Relaxed structures from a DFT study of Ru(cyclo[C(CHCH3)CHCHCHCHCH])(CH2CHCHCH2) adsorbed on Ru(0001)

They can include metastable forms and reference structures, such as a clean host or a free molecule. Learned potentials proposed many of the starting structures, and made any amorphous part.

A slab (C12H15Ru101), relaxed in rev-vdW-DF2 with the first 50 atoms held:
128
Lattice="13.5531 0 0 -6.7765 11.7373 0 0 0 25" pbc="T T F"
Ru 0 1.565 6
Ru 2.711 1.565 6
Ru 5.421 1.565 6
Ru 8.132 1.565 6
Ru 10.842 1.565 6
Ru -1.355 3.912 6
Ru 1.355 3.912 6
Ru 4.066 3.912 6
Ru 6.777 3.912 6
Ru 9.487 3.912 6
Ru -2.711 6.26 6
Ru 0 6.26 6
Ru 2.711 6.26 6
Ru 5.421 6.26 6
Ru 8.132 6.26 6
Ru -4.066 8.607 6
Ru -1.355 8.607 6
Ru 1.355 8.607 6
Ru 4.066 8.607 6
Ru 6.776 8.607 6
Ru -5.421 10.955 6
Ru -2.711 10.955 6
Ru 0 10.955 6
Ru 2.711 10.955 6
Ru 5.421 10.955 6
Ru 1.355 0.782 8.138
Ru 4.066 0.782 8.138
Ru 6.777 0.782 8.138
Ru 9.487 0.782 8.138
Ru 12.198 0.782 8.138
Ru 0 3.13 8.138
Ru 2.711 3.13 8.138
Ru 5.421 3.13 8.138
Ru 8.132 3.13 8.138
Ru 10.843 3.13 8.138
Ru -1.355 5.477 8.138
Ru 1.355 5.477 8.138
Ru 4.066 5.477 8.138
Ru 6.777 5.477 8.138
Ru 9.487 5.477 8.138
Ru -2.711 7.825 8.138
Ru 0 7.825 8.138
Ru 2.711 7.825 8.138
Ru 5.421 7.825 8.138
Ru 8.132 7.825 8.138
Ru -4.066 10.172 8.138
Ru -1.355 10.172 8.138
Ru 1.355 10.172 8.138
Ru 4.066 10.172 8.138
Ru 6.777 10.172 8.138
Ru 5.433 10.942 10.246
Ru -0.009 1.565 10.293
Ru 2.712 1.56 10.277
Ru 5.42 1.563 10.26
Ru 8.147 1.566 10.281
Ru 10.85 1.568 10.258
Ru -1.366 3.915 10.276
Ru 1.336 3.905 10.279
Ru 4.058 3.911 10.288
Ru 6.766 3.91 10.264
Ru 9.466 3.925 10.252
Ru -2.712 6.268 10.284
Ru -0.001 6.261 10.268
Ru 2.703 6.254 10.277
Ru 5.423 6.26 10.283
Ru 8.128 6.267 10.262
Ru -4.067 8.61 10.275
Ru -1.354 8.613 10.282
Ru 1.357 8.6 10.278
Ru 4.062 8.599 10.278
Ru 6.78 8.606 10.273
Ru -5.417 10.949 10.274
Ru -2.708 10.954 10.267
Ru 0.003 10.96 10.269
Ru 2.717 10.971 10.281
Ru 1.391 0.744 12.338
Ru 4.052 0.77 12.336
Ru 2.744 3.102 12.325
Ru 5.389 3.151 12.338
Ru 10.812 3.287 12.347
Ru -1.379 5.526 12.339
Ru 4.097 5.485 12.333
Ru 6.766 5.511 12.328
Ru 9.496 5.506 12.324
Ru -2.709 7.838 12.341
Ru 2.728 7.832 12.333
Ru 5.429 7.822 12.339
Ru 8.133 7.827 12.344
Ru -0.018 7.86 12.335
Ru 1.381 10.128 12.328
Ru 4.086 10.14 12.327
Ru -4.055 10.177 12.344
Ru -1.362 10.164 12.334
Ru 6.785 10.159 12.339
Ru 9.472 0.717 12.424
Ru 12.278 0.683 12.368
Ru 6.79 0.765 12.364
Ru 8.143 3.16 12.383
Ru 1.362 5.492 12.399
Ru 0.013 3.098 12.489
Ru 11.557 1.899 14.236
C 7.164 2.324 14.414
C 8.705 0.367 14.501
C 7.314 0.889 14.459
C 0.431 4.687 14.503
H 6.173 2.748 14.645
C 8.308 3.191 14.588
C 0.553 3.252 14.633
C 1.538 5.595 14.563
H 1.601 2.901 14.693
H -0.571 5.109 14.697
H 1.981 11.04 14.776
H 8.103 4.231 14.865
H 2.497 5.198 14.911
H 1.323 6.611 14.907
H 6.531 0.314 14.967
C 9.524 2.621 15.145
H 4.206 10.471 15.065
C 9.69 1.198 15.223
C -0.4 2.485 15.468
H 10.078 3.256 15.847
C 10.841 0.72 15.936
H 0.056 1.585 15.908
C 4.399 10.995 16.018
H -0.877 3.09 16.261
H 5.463 10.846 16.257
H 11.123 1.309 16.818
H 3.807 10.491 16.805

A slab (C12H15Ru101), relaxed in rev-vdW-DF2 with the first 50 atoms held:
128
Lattice="13.5531 0 0 -6.7765 11.7373 0 0 0 25" pbc="T T F"
Ru 0 1.565 6
Ru 2.711 1.565 6
Ru 5.421 1.565 6
Ru 8.132 1.565 6
Ru 10.842 1.565 6
Ru -1.355 3.912 6
Ru 1.355 3.912 6
Ru 4.066 3.912 6
Ru 6.777 3.912 6
Ru 9.487 3.912 6
Ru -2.711 6.26 6
Ru 0 6.26 6
Ru 2.711 6.26 6
Ru 5.421 6.26 6
Ru 8.132 6.26 6
Ru -4.066 8.607 6
Ru -1.355 8.607 6
Ru 1.355 8.607 6
Ru 4.066 8.607 6
Ru 6.776 8.607 6
Ru -5.421 10.955 6
Ru -2.711 10.955 6
Ru 0 10.955 6
Ru 2.711 10.955 6
Ru 5.421 10.955 6
Ru 1.355 0.782 8.138
Ru 4.066 0.782 8.138
Ru 6.777 0.782 8.138
Ru 9.487 0.782 8.138
Ru 12.198 0.782 8.138
Ru 0 3.13 8.138
Ru 2.711 3.13 8.138
Ru 5.421 3.13 8.138
Ru 8.132 3.13 8.138
Ru 10.843 3.13 8.138
Ru -1.355 5.477 8.138
Ru 1.355 5.477 8.138
Ru 4.066 5.477 8.138
Ru 6.777 5.477 8.138
Ru 9.487 5.477 8.138
Ru -2.711 7.825 8.138
Ru 0 7.825 8.138
Ru 2.711 7.825 8.138
Ru 5.421 7.825 8.138
Ru 8.132 7.825 8.138
Ru -4.066 10.172 8.138
Ru -1.355 10.172 8.138
Ru 1.355 10.172 8.138
Ru 4.066 10.172 8.138
Ru 6.777 10.172 8.138
Ru -2.739 6.284 10.247
Ru 2.732 6.265 10.233
Ru 0.009 1.564 10.279
Ru 2.71 1.555 10.263
Ru 5.425 1.56 10.26
Ru 8.133 1.564 10.271
Ru 10.841 1.558 10.264
Ru -1.359 3.91 10.28
Ru 1.365 3.921 10.286
Ru 4.076 3.91 10.264
Ru 6.776 3.912 10.28
Ru 9.478 3.908 10.275
Ru 0.003 6.243 10.279
Ru 5.423 6.259 10.267
Ru 8.123 6.263 10.259
Ru -4.066 8.618 10.266
Ru -1.347 8.588 10.3
Ru 1.339 8.592 10.293
Ru 4.072 8.615 10.272
Ru 6.773 8.607 10.274
Ru -2.709 10.945 10.271
Ru 0.006 10.95 10.259
Ru 2.713 10.947 10.285
Ru -5.421 10.954 10.293
Ru 5.419 10.959 10.275
Ru 4.102 0.781 12.343
Ru 6.819 0.802 12.32
Ru 9.479 0.776 12.343
Ru 12.168 0.768 12.33
Ru 8.122 3.123 12.337
Ru 10.815 3.101 12.338
Ru -1.572 5.401 12.324
Ru 4.082 5.517 12.327
Ru 6.777 5.483 12.342
Ru 9.439 5.463 12.331
Ru 2.756 7.824 12.328
Ru 5.432 7.817 12.335
Ru 8.101 7.806 12.329
Ru -4.107 10.163 12.332
Ru 1.382 10.188 12.332
Ru 4.071 10.17 12.34
Ru 6.768 10.17 12.339
Ru 1.327 0.737 12.353
Ru -0.023 3.113 12.441
Ru 2.755 3.143 12.398
Ru 5.46 3.117 12.356
Ru 1.532 5.487 12.371
Ru -1.336 10.198 12.396
Ru -2.713 7.816 12.461
Ru 0.053 7.801 12.467
Ru -0.076 5.328 14.136
C 3.96 2.289 14.172
C 1.442 2.36 14.348
H 1.403 1.242 14.443
H 3.941 1.178 14.376
C 2.727 2.982 14.517
C -2.726 8.978 14.497
C -0.367 9.755 14.492
C -1.758 10.066 14.528
H 4.88 2.731 14.604
C 0.194 3.07 14.613
C -2.303 7.612 14.64
C 0.086 8.378 14.583
H -3.759 9.223 14.774
H 0.348 10.539 14.769
H -2.078 11.025 14.936
H -0.633 2.472 15.013
H 2.784 3.941 15.042
H -3.037 6.914 15.046
C -0.881 7.348 14.97
H 1.092 8.249 14.998
H 0.377 3.934 15.365
C -0.49 6.359 15.943
H -2.278 5.11 16.13
H 0.445 6.585 16.474
C -1.52 5.604 16.759
H -1.035 4.827 17.367
H -2.059 6.28 17.446

A slab (C12H15Ru101), relaxed in rev-vdW-DF2 with the first 50 atoms held:
128
Lattice="13.5531 0 0 -6.7765 11.7373 0 0 0 25" pbc="T T F"
Ru 0 1.565 6
Ru 2.711 1.565 6
Ru 5.421 1.565 6
Ru 8.132 1.565 6
Ru 10.842 1.565 6
Ru -1.355 3.912 6
Ru 1.355 3.912 6
Ru 4.066 3.912 6
Ru 6.777 3.912 6
Ru 9.487 3.912 6
Ru -2.711 6.26 6
Ru 0 6.26 6
Ru 2.711 6.26 6
Ru 5.421 6.26 6
Ru 8.132 6.26 6
Ru -4.066 8.607 6
Ru -1.355 8.607 6
Ru 1.355 8.607 6
Ru 4.066 8.607 6
Ru 6.776 8.607 6
Ru -5.421 10.955 6
Ru -2.711 10.955 6
Ru 0 10.955 6
Ru 2.711 10.955 6
Ru 5.421 10.955 6
Ru 1.355 0.782 8.138
Ru 4.066 0.782 8.138
Ru 6.777 0.782 8.138
Ru 9.487 0.782 8.138
Ru 12.198 0.782 8.138
Ru 0 3.13 8.138
Ru 2.711 3.13 8.138
Ru 5.421 3.13 8.138
Ru 8.132 3.13 8.138
Ru 10.843 3.13 8.138
Ru -1.355 5.477 8.138
Ru 1.355 5.477 8.138
Ru 4.066 5.477 8.138
Ru 6.777 5.477 8.138
Ru 9.487 5.477 8.138
Ru -2.711 7.825 8.138
Ru 0 7.825 8.138
Ru 2.711 7.825 8.138
Ru 5.421 7.825 8.138
Ru 8.132 7.825 8.138
Ru -4.066 10.172 8.138
Ru -1.355 10.172 8.138
Ru 1.355 10.172 8.138
Ru 4.066 10.172 8.138
Ru 6.777 10.172 8.138
Ru 6.788 3.877 10.233
Ru 2.699 6.262 10.237
Ru 0 1.569 10.262
Ru 2.714 1.563 10.276
Ru 5.418 1.564 10.271
Ru 8.14 1.562 10.266
Ru 10.838 1.565 10.262
Ru -1.356 3.917 10.257
Ru 1.363 3.92 10.278
Ru 4.072 3.92 10.272
Ru 9.476 3.932 10.294
Ru -2.731 6.251 10.305
Ru -0.003 6.259 10.291
Ru 5.408 6.259 10.269
Ru 8.125 6.264 10.28
Ru -4.056 8.612 10.262
Ru -1.351 8.608 10.277
Ru 1.352 8.613 10.276
Ru 4.058 8.615 10.283
Ru 6.796 8.61 10.289
Ru -5.416 10.961 10.27
Ru -2.71 10.954 10.268
Ru -0.002 10.955 10.278
Ru 2.713 10.954 10.278
Ru 5.423 10.961 10.27
Ru 9.479 0.745 12.344
Ru 1.351 0.796 12.336
Ru 4.069 0.788 12.342
Ru 6.737 0.768 12.327
Ru 12.229 0.767 12.326
Ru 0.052 3.121 12.314
Ru 2.719 3.086 12.331
Ru 5.413 3.096 12.324
Ru 6.677 5.381 12.322
Ru -1.323 5.487 12.332
Ru -0.03 7.845 12.333
Ru -2.695 7.853 12.341
Ru -4.063 10.174 12.335
Ru -1.35 10.177 12.338
Ru 1.356 10.174 12.334
Ru 4.062 10.215 12.326
Ru 6.797 10.22 12.333
Ru 8.121 3.122 12.42
Ru 10.9 3.133 12.386
Ru 1.344 5.465 12.372
Ru 4.067 5.463 12.421
Ru 2.688 7.855 12.361
Ru 5.457 7.895 12.395
Ru 8.179 7.973 12.378
Ru 9.512 5.524 12.509
C 2.874 6.252 14.07
H 4.75 8.351 14.091
Ru 7.152 6.479 14.256
H 2.741 7.356 14.334
C 9.335 2.328 14.405
H 1.944 5.705 14.402
C 10.739 2.678 14.496
C 11.106 4.058 14.484
H 9.064 1.283 14.635
C 8.314 3.33 14.598
C 10.09 5.098 14.617
C 4.127 5.658 14.587
C 5.544 7.782 14.727
H 11.449 1.917 14.832
H -1.422 4.321 14.771
H 7.367 2.994 15.034
C 8.745 4.689 14.973
H 3.999 4.675 15.054
H -3.106 6.03 15.065
C 5.184 6.482 15.224
H 5.964 8.533 15.408
C 7.934 5.431 15.901
H 8.968 7.349 16.146
H 5.325 6.278 16.294
H 7.168 4.824 16.401
C 8.526 6.537 16.753
H 9.329 6.16 17.41
H 7.751 6.985 17.391

A slab (C12H15Ru101), relaxed in rev-vdW-DF2 with the first 50 atoms held:
128
Lattice="13.5531 0 0 -6.7765 11.7373 0 0 0 25" pbc="T T F"
Ru 0 1.565 6
Ru 2.711 1.565 6
Ru 5.421 1.565 6
Ru 8.132 1.565 6
Ru 10.842 1.565 6
Ru -1.355 3.912 6
Ru 1.355 3.912 6
Ru 4.066 3.912 6
Ru 6.777 3.912 6
Ru 9.487 3.912 6
Ru -2.711 6.26 6
Ru 0 6.26 6
Ru 2.711 6.26 6
Ru 5.421 6.26 6
Ru 8.132 6.26 6
Ru -4.066 8.607 6
Ru -1.355 8.607 6
Ru 1.355 8.607 6
Ru 4.066 8.607 6
Ru 6.776 8.607 6
Ru -5.421 10.955 6
Ru -2.711 10.955 6
Ru 0 10.955 6
Ru 2.711 10.955 6
Ru 5.421 10.955 6
Ru 1.355 0.782 8.138
Ru 4.066 0.782 8.138
Ru 6.777 0.782 8.138
Ru 9.487 0.782 8.138
Ru 12.198 0.782 8.138
Ru 0 3.13 8.138
Ru 2.711 3.13 8.138
Ru 5.421 3.13 8.138
Ru 8.132 3.13 8.138
Ru 10.843 3.13 8.138
Ru -1.355 5.477 8.138
Ru 1.355 5.477 8.138
Ru 4.066 5.477 8.138
Ru 6.777 5.477 8.138
Ru 9.487 5.477 8.138
Ru -2.711 7.825 8.138
Ru 0 7.825 8.138
Ru 2.711 7.825 8.138
Ru 5.421 7.825 8.138
Ru 8.132 7.825 8.138
Ru -4.066 10.172 8.138
Ru -1.355 10.172 8.138
Ru 1.355 10.172 8.138
Ru 4.066 10.172 8.138
Ru 6.777 10.172 8.138
Ru -0.003 1.563 10.263
Ru 2.712 1.565 10.27
Ru 5.414 1.568 10.277
Ru 8.113 1.577 10.259
Ru 10.837 1.562 10.295
Ru -1.364 3.904 10.277
Ru 1.358 3.92 10.274
Ru 4.066 3.913 10.274
Ru 6.773 3.923 10.265
Ru 9.49 3.911 10.273
Ru -2.708 6.264 10.255
Ru 0.008 6.274 10.278
Ru 2.709 6.251 10.274
Ru 5.416 6.261 10.272
Ru 8.121 6.263 10.256
Ru -4.06 8.605 10.273
Ru -1.352 8.615 10.277
Ru 1.354 8.613 10.277
Ru 4.058 8.61 10.274
Ru 6.779 8.617 10.275
Ru -5.421 10.953 10.272
Ru -2.714 10.958 10.276
Ru -0.008 10.952 10.272
Ru 2.708 10.96 10.28
Ru 5.42 10.954 10.279
Ru 1.366 0.775 12.337
Ru 4.058 0.782 12.341
Ru 6.749 0.808 12.322
Ru 9.372 0.809 12.337
Ru 0.066 3.116 12.329
Ru 2.713 3.128 12.338
Ru 5.425 3.135 12.337
Ru 8.087 3.134 12.327
Ru 1.363 5.481 12.332
Ru 4.073 5.471 12.337
Ru 6.741 5.478 12.328
Ru -0.008 7.822 12.331
Ru 5.462 7.796 12.319
Ru 8.101 7.852 12.331
Ru -4.06 10.183 12.34
Ru -1.395 10.171 12.332
Ru 6.81 10.181 12.341
Ru 12.308 0.738 12.398
Ru 10.839 3.266 12.438
Ru -1.287 5.446 12.355
Ru 9.447 5.521 12.38
Ru -2.698 7.836 12.367
Ru 2.725 7.791 12.357
Ru 4.099 10.134 12.433
Ru 1.336 10.221 12.45
Ru 10.998 1.361 14.229
C -2.365 4.47 14.287
H -1.46 5.184 14.302
C -3.747 6.622 14.275
H -2.802 7.225 14.401
C 2.993 9.129 14.362
C 9.931 5.197 14.479
H 3.139 8.029 14.492
C 1.638 9.631 14.504
C 1.465 11.053 14.612
H 8.947 7.112 14.749
C 4.134 9.959 14.68
H 0.855 8.944 14.838
H 5.064 9.446 14.939
H 0.475 11.426 14.89
H 9.136 4.683 15.031
C 9.367 0.108 15.124
C 11.485 3.248 15.095
H 6.671 11.084 15.318
C 3.876 11.235 15.347
H -1.005 3.178 15.375
H 9.069 0.931 15.789
C 11.63 0.289 16.042
H 10.846 3.194 15.996
C 6.277 11.577 16.22
H 0.156 0.697 16.433
H 11.234 0.904 16.861
H 6.372 10.873 17.068

A slab (C12H15Ru101), relaxed in rev-vdW-DF2 with the first 50 atoms held:
128
Lattice="13.5531 0 0 -6.7765 11.7373 0 0 0 25" pbc="T T F"
Ru 0 1.565 6
Ru 2.711 1.565 6
Ru 5.421 1.565 6
Ru 8.132 1.565 6
Ru 10.842 1.565 6
Ru -1.355 3.912 6
Ru 1.355 3.912 6
Ru 4.066 3.912 6
Ru 6.777 3.912 6
Ru 9.487 3.912 6
Ru -2.711 6.26 6
Ru 0 6.26 6
Ru 2.711 6.26 6
Ru 5.421 6.26 6
Ru 8.132 6.26 6
Ru -4.066 8.607 6
Ru -1.355 8.607 6
Ru 1.355 8.607 6
Ru 4.066 8.607 6
Ru 6.776 8.607 6
Ru -5.421 10.955 6
Ru -2.711 10.955 6
Ru 0 10.955 6
Ru 2.711 10.955 6
Ru 5.421 10.955 6
Ru 1.355 0.782 8.138
Ru 4.066 0.782 8.138
Ru 6.777 0.782 8.138
Ru 9.487 0.782 8.138
Ru 12.198 0.782 8.138
Ru 0 3.13 8.138
Ru 2.711 3.13 8.138
Ru 5.421 3.13 8.138
Ru 8.132 3.13 8.138
Ru 10.843 3.13 8.138
Ru -1.355 5.477 8.138
Ru 1.355 5.477 8.138
Ru 4.066 5.477 8.138
Ru 6.777 5.477 8.138
Ru 9.487 5.477 8.138
Ru -2.711 7.825 8.138
Ru 0 7.825 8.138
Ru 2.711 7.825 8.138
Ru 5.421 7.825 8.138
Ru 8.132 7.825 8.138
Ru -4.066 10.172 8.138
Ru -1.355 10.172 8.138
Ru 1.355 10.172 8.138
Ru 4.066 10.172 8.138
Ru 6.777 10.172 8.138
Ru 9.471 3.922 10.245
Ru 0.002 1.575 10.288
Ru 2.718 1.57 10.276
Ru 5.422 1.573 10.27
Ru 8.123 1.572 10.273
Ru 10.84 1.57 10.276
Ru -1.356 3.902 10.285
Ru 1.369 3.916 10.259
Ru 4.071 3.913 10.274
Ru 6.768 3.912 10.274
Ru -2.7 6.247 10.275
Ru -0.017 6.244 10.269
Ru 2.713 6.264 10.276
Ru 5.421 6.263 10.264
Ru 8.13 6.266 10.276
Ru -4.069 8.61 10.274
Ru -1.358 8.6 10.264
Ru 1.352 8.605 10.263
Ru 4.072 8.604 10.265
Ru 6.774 8.598 10.262
Ru -5.409 10.955 10.268
Ru -2.703 10.957 10.283
Ru -0.004 10.956 10.265
Ru 2.7 10.962 10.275
Ru 5.423 10.964 10.278
Ru 1.427 0.777 12.33
Ru 4.068 0.793 12.34
Ru 6.776 0.787 12.332
Ru 9.425 0.787 12.329
Ru 2.708 3.148 12.342
Ru 5.421 3.131 12.347
Ru 8.123 3.143 12.337
Ru 1.394 5.488 12.326
Ru 4.067 5.473 12.335
Ru 6.788 5.476 12.332
Ru 9.455 5.471 12.323
Ru 2.707 7.796 12.319
Ru 8.155 7.797 12.329
Ru -4.019 10.173 12.325
Ru -1.37 10.204 12.336
Ru 1.328 10.189 12.312
Ru 12.213 0.749 12.437
Ru 0.144 3.074 12.403
Ru 10.685 3.075 12.385
Ru -1.307 5.478 12.444
Ru -2.746 7.821 12.356
Ru 5.411 7.843 12.399
Ru -0.005 7.888 12.379
Ru 4.007 10.194 12.382
Ru 6.839 10.184 12.376
Ru -1.419 3.106 14.214
C -1.252 7.343 14.312
H -2.348 7.579 14.426
C -0.34 8.454 14.449
C 5.361 8.694 14.489
C 6.629 9.403 14.505
C 4.163 9.525 14.515
C 6.706 10.832 14.499
C 4.232 10.955 14.494
C 5.508 11.684 14.543
C -0.86 5.975 14.573
H -0.81 9.431 14.653
H 0.212 5.874 14.8
H 7.516 8.844 14.822
H -5.903 11.271 14.833
H 3.345 11.506 14.829
H 3.233 9.063 14.861
H 5.316 7.731 15.012
H 0.579 8.298 15.025
C 12.326 1.261 15.227
C -1.701 4.94 15.178
H -2.763 5.205 15.284
H 0.923 1.542 15.579
H 11.36 1.43 15.755
C -0.026 1.536 16.134
H -1.285 4.554 16.137
H -0.111 2.51 16.641
H 0.042 0.769 16.928

A slab (C12H15Ru101), relaxed in rev-vdW-DF2 with the first 50 atoms held:
128
Lattice="13.5531 0 0 -6.7765 11.7373 0 0 0 25" pbc="T T F"
Ru 0 1.565 6
Ru 2.711 1.565 6
Ru 5.421 1.565 6
Ru 8.132 1.565 6
Ru 10.842 1.565 6
Ru -1.355 3.912 6
Ru 1.355 3.912 6
Ru 4.066 3.912 6
Ru 6.777 3.912 6
Ru 9.487 3.912 6
Ru -2.711 6.26 6
Ru 0 6.26 6
Ru 2.711 6.26 6
Ru 5.421 6.26 6
Ru 8.132 6.26 6
Ru -4.066 8.607 6
Ru -1.355 8.607 6
Ru 1.355 8.607 6
Ru 4.066 8.607 6
Ru 6.776 8.607 6
Ru -5.421 10.955 6
Ru -2.711 10.955 6
Ru 0 10.955 6
Ru 2.711 10.955 6
Ru 5.421 10.955 6
Ru 1.355 0.782 8.138
Ru 4.066 0.782 8.138
Ru 6.777 0.782 8.138
Ru 9.487 0.782 8.138
Ru 12.198 0.782 8.138
Ru 0 3.13 8.138
Ru 2.711 3.13 8.138
Ru 5.421 3.13 8.138
Ru 8.132 3.13 8.138
Ru 10.843 3.13 8.138
Ru -1.355 5.477 8.138
Ru 1.355 5.477 8.138
Ru 4.066 5.477 8.138
Ru 6.777 5.477 8.138
Ru 9.487 5.477 8.138
Ru -2.711 7.825 8.138
Ru 0 7.825 8.138
Ru 2.711 7.825 8.138
Ru 5.421 7.825 8.138
Ru 8.132 7.825 8.138
Ru -4.066 10.172 8.138
Ru -1.355 10.172 8.138
Ru 1.355 10.172 8.138
Ru 4.066 10.172 8.138
Ru 6.777 10.172 8.138
Ru 5.412 1.548 10.248
Ru 10.842 1.565 10.249
Ru -0.003 1.563 10.269
Ru 2.708 1.563 10.274
Ru 8.136 1.577 10.29
Ru -1.348 3.915 10.267
Ru 1.357 3.914 10.279
Ru 4.069 3.904 10.271
Ru 6.781 3.91 10.29
Ru 9.472 3.905 10.293
Ru -2.705 6.256 10.269
Ru -0.008 6.27 10.278
Ru 2.72 6.254 10.285
Ru 5.431 6.258 10.291
Ru 8.145 6.274 10.258
Ru -4.063 8.612 10.269
Ru -1.357 8.611 10.274
Ru 1.356 8.603 10.279
Ru 4.066 8.608 10.278
Ru 6.779 8.614 10.276
Ru -2.713 10.948 10.272
Ru 0 10.948 10.263
Ru 2.714 10.949 10.265
Ru -5.424 10.951 10.275
Ru 5.419 10.955 10.265
Ru 1.359 0.749 12.326
Ru 6.736 0.737 12.316
Ru 9.45 0.744 12.347
Ru 4.07 0.761 12.333
Ru -0.013 3.154 12.317
Ru -1.345 5.518 12.324
Ru 9.498 5.522 12.325
Ru -2.711 7.825 12.337
Ru -0.007 7.836 12.34
Ru 8.135 7.839 12.339
Ru 2.706 7.87 12.328
Ru 5.43 7.872 12.343
Ru 1.334 10.138 12.328
Ru 4.071 10.131 12.338
Ru -4.071 10.178 12.345
Ru -1.357 10.175 12.338
Ru 6.792 10.165 12.337
Ru 12.204 0.79 12.38
Ru 5.313 3.016 12.362
Ru 2.68 3.103 12.386
Ru 10.865 3.183 12.396
Ru 1.334 5.506 12.356
Ru 6.82 5.648 12.378
Ru 8.153 3.088 12.46
Ru 4.074 5.489 12.468
Ru 6.269 4.219 14.135
C 2.583 4.821 14.34
H 1.622 5.428 14.354
C 10.746 0.353 14.469
C 9.411 0.894 14.495
C 11.911 1.192 14.511
C 9.183 2.34 14.508
C 11.685 2.632 14.505
C 10.368 3.196 14.527
C 2.416 3.391 14.516
C 3.737 5.599 14.704
H 1.414 3.077 14.834
H -1.047 3.276 14.838
H 3.559 6.678 14.795
H 4.083 11.039 14.759
H 8.634 0.24 14.893
H 6.71 1.017 14.925
C 7.872 2.881 14.908
H 10.243 4.216 14.904
H 12.81 0.81 15.002
H 3.21 2.853 15.046
H 8.035 3.795 15.533
C 4.868 5.057 15.465
C 6.919 1.887 15.573
H 5.935 2.327 15.802
H 5.418 5.835 16.016
H 4.597 4.215 16.128
H 7.343 1.524 16.528
